Relaxed point defects in Ga2BiP (I-42d)

Each is one defect in a periodic cell, named by the atoms that it adds and removes. Nearby atoms may have rearranged, and its site needn't be the most stable one. Unless it was free, the lattice is the bulk crystal's, which may come from another functional.

One interstitial Ca atom (Bi12CaGa24P12, charge +2), relaxed in r2SCAN+rVV10:
49
Lattice="2.9387 -8.8161 -5.7886 2.9387 8.8161 -5.7886 8.8161 -2.9387 5.7886" pbc="T T T"
Bi 5.925 -2.925 -8.653
Ga 4.482 1.155 -7.272
Ga 4.437 -4.638 -7.202
Ga 7.405 -1.183 -7.227
Bi 2.966 -8.786 -5.754
P 5.889 -5.852 -5.781
Bi 8.864 -2.952 -5.796
Bi 2.955 -2.895 -5.775
P 5.929 0 -5.811
Bi 3.117 2.919 -5.76
Ga 7.08 -4.383 -4.359
Ga 10.674 -1.514 -4.407
Ga 4.734 -1.443 -4.377
Ga 7.034 1.529 -4.38
Ga 4.735 -7.324 -4.325
Ga 12.992 -4.423 -4.319
Ga 4.762 4.464 -4.288
Ga 10.438 -7.116 -4.076
Bi 8.858 0.007 -3.107
P 5.897 -8.807 -2.892
Bi 2.977 -5.87 -2.899
P 5.846 -2.952 -2.94
P 11.801 -2.936 -2.908
P 5.92 2.96 -2.88
Bi 8.696 -5.742 -2.69
Bi 3.127 -0.091 -2.699
Ga 10.429 1.812 -1.572
Ga 7.265 -1.752 -1.548
Ga 10.346 -9.984 -1.448
Ga 7.313 -7.674 -1.377
Ga 4.419 -4.129 -1.444
Ga 10.356 -4.04 -1.404
Ga 1.463 -1.756 -1.358
Ga 4.46 1.856 -1.4
Ga 7.4 4.116 -1.433
P 8.875 -8.801 -0.018
Bi 5.903 -5.84 0.019
P 2.977 -2.944 0.008
P 8.876 -2.865 0.022
Ca 8.864 0.036 -0.041
P 8.848 2.929 0.02
Bi 5.802 0.066 0.106
Ga 10.055 -7.346 1.446
Ga 7.656 -4.338 1.437
Ga 4.112 -1.513 1.509
Ga 10.248 -1.617 1.691
P 8.914 -5.802 2.833
Bi 5.92 -2.924 2.924
P 8.878 0.034 2.914

One interstitial Ca atom (Bi12CaGa24P12), loosely relaxed in r2SCAN+rVV10:
49
Lattice="2.9387 -8.8161 -5.7886 2.9387 8.8161 -5.7886 8.8161 -2.9387 5.7886" pbc="T T T"
Bi 5.955 -2.978 -8.707
Ga 7.445 -1.223 -7.283
Ga 4.541 1.19 -7.27
Ga 4.397 -4.677 -7.241
P 5.903 -5.89 -5.865
P 6.014 -0.015 -5.853
Bi 8.899 -2.978 -5.812
Bi 2.979 -2.889 -5.813
P 11.676 0.077 -5.739
Bi 3.188 2.806 -5.613
Ga 4.703 -7.302 -4.389
Ga 7.044 -4.386 -4.435
Ga 4.789 -1.439 -4.41
Ga 7.088 1.515 -4.385
Ga 4.851 4.464 -4.373
Ga 13.024 -4.425 -4.343
Ga 10.583 -1.478 -4.326
Ga 10.378 -7.115 -4.177
Bi 3.04 0.122 -3.156
Bi 2.959 -5.837 -2.961
P 5.858 -2.952 -2.993
Bi 8.868 0.058 -2.957
P 5.883 -8.783 -2.948
P 11.846 -2.911 -2.935
P 5.952 2.957 -2.896
Bi 8.766 5.921 -2.868
Bi 8.674 -5.731 -2.779
Ga 7.316 -1.819 -1.568
Ga 4.413 -4.1 -1.495
Ga 10.369 -4.055 -1.484
Ga 1.655 -1.633 -1.544
Ga 4.433 1.74 -1.521
Ga 7.267 -7.623 -1.416
Ga 10.618 1.741 -1.428
Ga 7.45 4.051 -1.423
Ga 10.177 -9.918 -1.344
P 8.839 -2.938 -0.101
Bi 0.033 0.028 -0.053
Bi 5.874 -5.807 -0.009
P 3.013 -2.884 -0.045
Bi 5.866 0.023 -0.003
P 8.908 2.875 0.017
Ca 9.062 -0.163 0.192
Ga 10.014 -7.279 1.427
Ga 7.636 -4.33 1.446
Ga 4.128 -1.441 1.442
Ga 9.115 -2.34 2.523
P 8.904 -5.772 2.853
P 8.663 0.116 2.981

One interstitial Ca atom (Bi12CaGa24P12, charge +1, atomic moments summing to 0.6 μB), loosely relaxed in r2SCAN+rVV10:
49
Lattice="2.9387 -8.8161 -5.7886 2.9387 8.8161 -5.7886 8.8161 -2.9387 5.7886" pbc="T T T"
Bi 5.962 -2.953 -8.728
Ga 4.418 -4.645 -7.267
Ga 7.441 -1.217 -7.282
Ga 4.525 1.19 -7.269
P 5.89 -5.85 -5.852
P 5.993 -0.016 -5.856
Bi 8.911 -2.97 -5.837
P 11.693 0.075 -5.73
Bi 3.172 2.787 -5.602
Ga 4.725 -1.434 -4.465
Ga 4.726 -7.313 -4.393
Ga 13.031 -4.411 -4.37
Ga 7.046 -4.341 -4.437
Ga 7.073 1.484 -4.369
Ga 4.834 4.45 -4.373
Ga 10.599 -1.496 -4.342
Ga 10.368 -7.085 -4.203
P 5.825 -2.913 -3.006
Bi 8.874 0.031 -2.973
Bi 3.035 0.061 -2.995
P 5.9 -8.789 -2.94
Bi 2.983 -5.865 -2.944
P 11.851 -2.918 -2.938
P 5.954 2.958 -2.906
Bi 8.659 -5.712 -2.777
Ga 7.27 -1.79 -1.565
Ga 4.424 -4.102 -1.502
Ga 10.363 -4.042 -1.478
Ga 1.639 -1.698 -1.479
Ga 4.432 1.819 -1.492
Ga 7.28 -7.621 -1.408
Ga 10.607 1.708 -1.431
Ga 7.458 4.046 -1.435
Ga 10.188 -9.896 -1.349
P 8.792 -2.95 -0.083
Bi 0.049 0.046 -0.082
Bi 5.855 -5.827 0.001
Bi 11.756 -5.842 -0.046
P 3.033 -2.912 -0.019
Bi 5.825 0.047 -0.004
P 8.921 2.877 0.003
Ca 9.026 -0.151 0.161
Ga 10.047 -7.313 1.45
Ga 7.647 -4.405 1.442
Ga 4.151 -1.464 1.469
Ga 9.198 -2.242 2.417
P 8.929 -5.809 2.874
Bi 5.891 -2.904 2.932
P 8.663 0.131 2.975
